Relaxed surfaces of Sr11Ta3O18 (C2/c)

Miller indices refer to the conventional cell with roughly a = 32.0 Å, b = 9.8 Å, c = 6.9 Å, beta = 114.5°. A slab's termination, or an adsorbate's site, needn't be the most stable one. Unless it was free, the lattice is the bulk crystal's, which may come from another functional.

A (100) slab with C added as an adsorbate (1 C, 36 O, 22 Sr and 6 Ta atoms, net moment 2 μB), relaxed in RPBE with the first 49 atoms held:
65
Lattice="7.0564 0 0 0 10.0486 0 0 0 30.2622" pbc="T T F"
Sr 1.637 4.24 6.481
O 0.448 1.265 7.296
O 3.956 8.757 7.257
O 6.665 4.123 7.821
O 2.782 5.935 7.801
Sr 2.92 0.872 7.913
Sr 6.377 9.182 8.047
Ta 3.367 7.609 8.618
Ta 6.954 2.417 8.7
O 5.07 1.924 8.858
O 1.953 3.087 8.865
O 1.472 8.189 8.857
O 5.27 6.92 9.022
Sr 4.351 4.425 9.1
Sr 0.709 5.757 9.577
O 3.872 9.243 10.029
O 0.368 0.85 10.094
O 6.679 3.573 10.639
O 2.952 6.498 10.687
Sr 1.745 2.544 11.216
Sr 5.212 1.103 11.297
Sr 5.04 7.542 11.323
Sr 1.676 8.993 11.28
O 3.851 3.534 12.209
O 0.184 6.52 12.158
O 2.932 0.877 12.756
O 6.377 9.184 12.813
Sr 6.189 4.27 13.071
Sr 2.617 5.738 13.111
O 1.43 3.143 13.699
O 4.945 6.922 13.825
Ta 3.371 2.512 13.881
Ta 6.9 7.536 13.881
O 1.798 8.151 13.938
O 5.313 1.881 14.063
Sr 0.554 0.754 14.692
Sr 4.126 9.335 14.651
O 0.365 5.889 14.949
O 3.81 4.148 15.006
O 2.892 1.49 15.553
O 6.559 8.553 15.604
Sr 1.703 7.531 16.44
Sr 4.998 2.481 16.546
Sr 1.53 3.921 16.465
Sr 5.067 6.08 16.483
O 0.064 1.451 17.123
O 3.791 8.575 17.075
O 6.375 4.174 17.668
O 2.871 5.83 17.733
Sr 6.061 9.343 18.109
Sr 2.349 0.64 18.606
O 1.496 8.185 18.7
O 4.759 2 18.867
O 5.295 6.967 18.863
O 1.606 3.121 19.094
Ta 3.419 7.56 19.127
Ta 6.773 2.589 19.162
Sr 0.456 5.993 19.536
O 0.121 0.724 19.792
Sr 3.751 4.236 19.801
O 3.934 9.211 19.967
O 6.228 4.202 20.511
O 2.818 6.401 20.487
C 6.027 3.02 21.19
Sr 5.357 0.697 21.296

A (100) slab with C added as an adsorbate (1 C, 36 O, 22 Sr and 6 Ta atoms), relaxed in RPBE with the first 49 atoms held:
65
Lattice="7.0564 0 0 0 10.0486 0 0 0 30.2622" pbc="T T F"
Sr 1.637 4.24 6.481
O 0.448 1.265 7.296
O 3.956 8.757 7.257
O 6.665 4.123 7.821
O 2.782 5.935 7.801
Sr 2.92 0.872 7.913
Sr 6.377 9.182 8.047
Ta 3.367 7.609 8.618
Ta 6.954 2.417 8.7
O 5.07 1.924 8.858
O 1.953 3.087 8.865
O 1.472 8.189 8.857
O 5.27 6.92 9.022
Sr 4.351 4.425 9.1
Sr 0.709 5.757 9.577
O 3.872 9.243 10.029
O 0.368 0.85 10.094
O 6.679 3.573 10.639
O 2.952 6.498 10.687
Sr 1.745 2.544 11.216
Sr 5.212 1.103 11.297
Sr 5.04 7.542 11.323
Sr 1.676 8.993 11.28
O 3.851 3.534 12.209
O 0.184 6.52 12.158
O 2.932 0.877 12.756
O 6.377 9.184 12.813
Sr 6.189 4.27 13.071
Sr 2.617 5.738 13.111
O 1.43 3.143 13.699
O 4.945 6.922 13.825
Ta 3.371 2.512 13.881
Ta 6.9 7.536 13.881
O 1.798 8.151 13.938
O 5.313 1.881 14.063
Sr 0.554 0.754 14.692
Sr 4.126 9.335 14.651
O 0.365 5.889 14.949
O 3.81 4.148 15.006
O 2.892 1.49 15.553
O 6.559 8.553 15.604
Sr 1.703 7.531 16.44
Sr 4.998 2.481 16.546
Sr 1.53 3.921 16.465
Sr 5.067 6.08 16.483
O 0.064 1.451 17.123
O 3.791 8.575 17.075
O 6.375 4.174 17.668
O 2.871 5.83 17.733
Sr 6.198 9.421 18.023
Sr 2.222 0.898 18.597
O 1.341 8.268 18.631
O 4.658 2.206 18.854
O 5.216 6.801 18.956
O 1.5 3.238 19.102
Ta 6.623 2.782 19.232
Ta 3.283 7.773 19.202
Sr 3.7 4.407 19.683
Sr 0.403 6.051 19.839
O 6.91 1.018 19.996
C 5.372 7.718 20.005
O 3.227 9.519 20.135
O 2.7 6.526 20.49
O 6.118 3.981 20.575
Sr 5.219 9.84 21.228

A (100) slab (36 O, 22 Sr and 6 Ta atoms, net moment 2 μB), relaxed in RPBE with the first 49 atoms held:
64
Lattice="7.0564 0 0 0 10.0486 0 0 0 30.2622" pbc="T T F"
Sr 1.637 4.24 6.481
O 0.448 1.265 7.296
O 3.956 8.757 7.257
O 6.665 4.123 7.821
O 2.782 5.935 7.801
Sr 2.92 0.872 7.913
Sr 6.377 9.182 8.047
Ta 3.367 7.609 8.618
Ta 6.954 2.417 8.7
O 5.07 1.924 8.858
O 1.953 3.087 8.865
O 1.472 8.189 8.857
O 5.27 6.92 9.022
Sr 4.351 4.425 9.1
Sr 0.709 5.757 9.577
O 3.872 9.243 10.029
O 0.368 0.85 10.094
O 6.679 3.573 10.639
O 2.952 6.498 10.687
Sr 1.745 2.544 11.216
Sr 5.212 1.103 11.297
Sr 5.04 7.542 11.323
Sr 1.676 8.993 11.28
O 3.851 3.534 12.209
O 0.184 6.52 12.158
O 2.932 0.877 12.756
O 6.377 9.184 12.813
Sr 6.189 4.27 13.071
Sr 2.617 5.738 13.111
O 1.43 3.143 13.699
O 4.945 6.922 13.825
Ta 3.371 2.512 13.881
Ta 6.9 7.536 13.881
O 1.798 8.151 13.938
O 5.313 1.881 14.063
Sr 0.554 0.754 14.692
Sr 4.126 9.335 14.651
O 0.365 5.889 14.949
O 3.81 4.148 15.006
O 2.892 1.49 15.553
O 6.559 8.553 15.604
Sr 1.703 7.531 16.44
Sr 4.998 2.481 16.546
Sr 1.53 3.921 16.465
Sr 5.067 6.08 16.483
O 0.064 1.451 17.123
O 3.791 8.575 17.075
O 6.375 4.174 17.668
O 2.871 5.83 17.733
Sr 6.035 9.317 18.186
Sr 2.393 0.599 18.67
O 1.474 8.152 18.741
O 4.791 1.935 18.897
O 1.674 3.098 18.904
O 5.273 6.882 18.903
Ta 6.846 2.608 19.06
Ta 3.379 7.463 19.143
Sr 0.37 5.891 19.716
O 0.08 0.901 19.94
Sr 3.822 4.15 19.854
O 3.965 9.136 19.962
O 6.296 3.757 20.466
O 2.792 6.314 20.504
Sr 5.107 0.789 21.282
